Relaxed crystal structures

LiCo2VO6 (Cmc21), relaxed in r2SCAN+U:
{"group": "Cmc2_1", "cell": {"a": 8.369, "b": 4.864, "c": 10.056}, "sites": [["Li", "4a", 0, 0.2882, 0.27], ["V", "4a", 0, 0.2812, 1.0062], ["Co", "8b", 0.3329, 0.2885, 0.0436], ["O", "4a", 0, 0.6079, 0.1339], ["O", "8b", 0.3417, 0.6301, 0.134], ["O", "4a", 0, -0.0557, 0.9346], ["O", "8b", 0.3343, 0.9597, 0.9381]]}

BaCr2VO6 (Cmcm), relaxed in r2SCAN+U:
{"group": "Cmcm", "cell": {"a": 8.901, "b": 5.019, "c": 12.438}, "sites": [["Ba", "4c", 0, 0.3402, 0.25], ["Cr", "8e", 0.3294, 0, 0], ["V", "4a", 0, 0, 0], ["O", "8f", 0, 0.3218, 0.5801], ["O", "16h", 0.164, 0.1626, 0.0834]]}

KRh2VO6 (Cmc21), relaxed in r2SCAN+U:
{"group": "Cmc2_1", "cell": {"a": 8.96, "b": 5.195, "c": 12.641}, "sites": [["K", "4a", 0, 0.6406, 0.252], ["V", "4a", 0, 0.0114, 0.0072], ["Rh", "8b", 0.3327, 0.0019, -0.0024], ["O", "4a", 0, 0.3186, 0.0798], ["O", "8b", 0.3456, 0.3434, 0.0764], ["O", "4a", 0, 0.6826, 0.9228], ["O", "8b", 0.3416, 0.66, 0.9202]]}

BaCr2VO6 (Cmc21), relaxed in r2SCAN+U:
{"group": "Cmc2_1", "cell": {"a": 8.875, "b": 5.036, "c": 12.571}, "sites": [["Ba", "4a", 0, 0.3254, 0.254], ["V", "4a", 0, 0.3241, 0.995], ["Cr", "8b", 0.3304, 0.3288, 0.0058], ["O", "4a", 0, 0.6461, 0.0816], ["O", "8b", 0.3373, 0.6694, 0.0847], ["O", "4a", 0, 0.0035, 0.9225], ["O", "8b", 0.3351, 0.9943, 0.9198]]}

BaAl2VO6 (Cmc21), relaxed in r2SCAN+U:
{"group": "Cmc2_1", "cell": {"a": 8.618, "b": 4.924, "c": 12.507}, "sites": [["Ba", "4a", 0, 0.324, 0.254], ["V", "4a", 0, 0.3244, 0.9944], ["Al", "8b", 0.3303, 0.3283, 0.0118], ["O", "4a", 0, 0.6589, 0.0833], ["O", "8b", 0.3316, 0.6617, 0.0851], ["O", "4a", 0, 0.9938, 0.9282], ["O", "8b", 0.33, 1.0039, 0.9251]]}

BaTiV2O6 (Cmc21), relaxed in r2SCAN+U:
{"group": "Cmc2_1", "cell": {"a": 8.827, "b": 5.197, "c": 12.643}, "sites": [["Ba", "4a", 0, 0.3294, 0.254], ["Ti", "4a", 0, 0.3048, 0.9914], ["V", "8b", 0.3319, 0.3129, 0.0095], ["O", "4a", 0, 0.6401, 0.0838], ["O", "8b", 0.3396, 0.6599, 0.087], ["O", "4a", 0, 0.9797, 0.9206], ["O", "8b", 0.3358, 0.9735, 0.9199]]}

RaCr2VO6 (Cmc21), relaxed in r2SCAN+U:
{"group": "Cmc2_1", "cell": {"a": 8.889, "b": 5.043, "c": 12.92}, "sites": [["Ra", "4a", 0, 0.3237, 0.254], ["V", "4a", 0, 0.3242, 0.9958], ["Cr", "8b", 0.3304, 0.328, 0.0055], ["O", "4a", 0, 0.6459, 0.0794], ["O", "8b", 0.3368, 0.6679, 0.0824], ["O", "4a", 0, 0.0039, 0.925], ["O", "8b", 0.335, 0.9926, 0.9221]]}

SrCr2VO6 (Cmc21), relaxed in r2SCAN+U:
{"group": "Cmc2_1", "cell": {"a": 8.839, "b": 5.026, "c": 11.833}, "sites": [["Sr", "4a", 0, 0.3275, 0.254], ["V", "4a", 0, 0.3205, 0.9927], ["Cr", "8b", 0.3303, 0.3275, 0.007], ["O", "4a", 0, 0.6438, 0.0871], ["O", "8b", 0.3387, 0.6695, 0.0902], ["O", "4a", 0, -0.0013, 0.9169], ["O", "8b", 0.336, 0.9954, 0.9145]]}

BaCr2VO6 (C2/m), relaxed in r2SCAN+U:
{"group": "C2/m", "cell": {"a": 5.019, "b": 8.902, "c": 6.425, "beta": 104.32}, "sites": [["Ba", "2d", 0, 0.5, 0.5], ["V", "2a", 0, 0, 0], ["Cr", "4g", 0, 0.3293, 0], ["O", "4i", 0.7289, 0, 0.1601], ["O", "8j", 0.7154, 0.336, 0.1667]]}

BaCr2VO6 (C2/m), relaxed in r2SCAN+U:
{"group": "C2/m", "cell": {"a": 16.539, "b": 3.936, "c": 8.718, "beta": 119.39}, "sites": [["Ba", "4i", 0.0031, 0, 0.2058], ["Cr", "4i", 0.3034, 0, 0.6415], ["Cr", "4i", 0.3055, 0, 0.9625], ["V", "4i", 0.324, 0, 0.3203], ["O", "4i", 0.2036, 0, 0.709], ["O", "4i", 0.2142, 0, 0.3784], ["O", "4i", 0.2159, 0, 0.0593], ["O", "4i", 0.3933, 0, 0.5511], ["O", "4i", 0.3956, 0, 0.2156], ["O", "4i", 0.3983, 0, 0.8869]]}

RaCr2VO6 (Cmcm), relaxed in r2SCAN+U:
{"group": "Cmcm", "cell": {"a": 8.912, "b": 5.028, "c": 12.794}, "sites": [["Ra", "4c", 0, 0.3418, 0.25], ["Cr", "8e", 0.3294, 0, 0], ["V", "4a", 0, 0, 0], ["O", "8f", 0, 0.3208, 0.5777], ["O", "16h", 0.1644, 0.1623, 0.081]]}
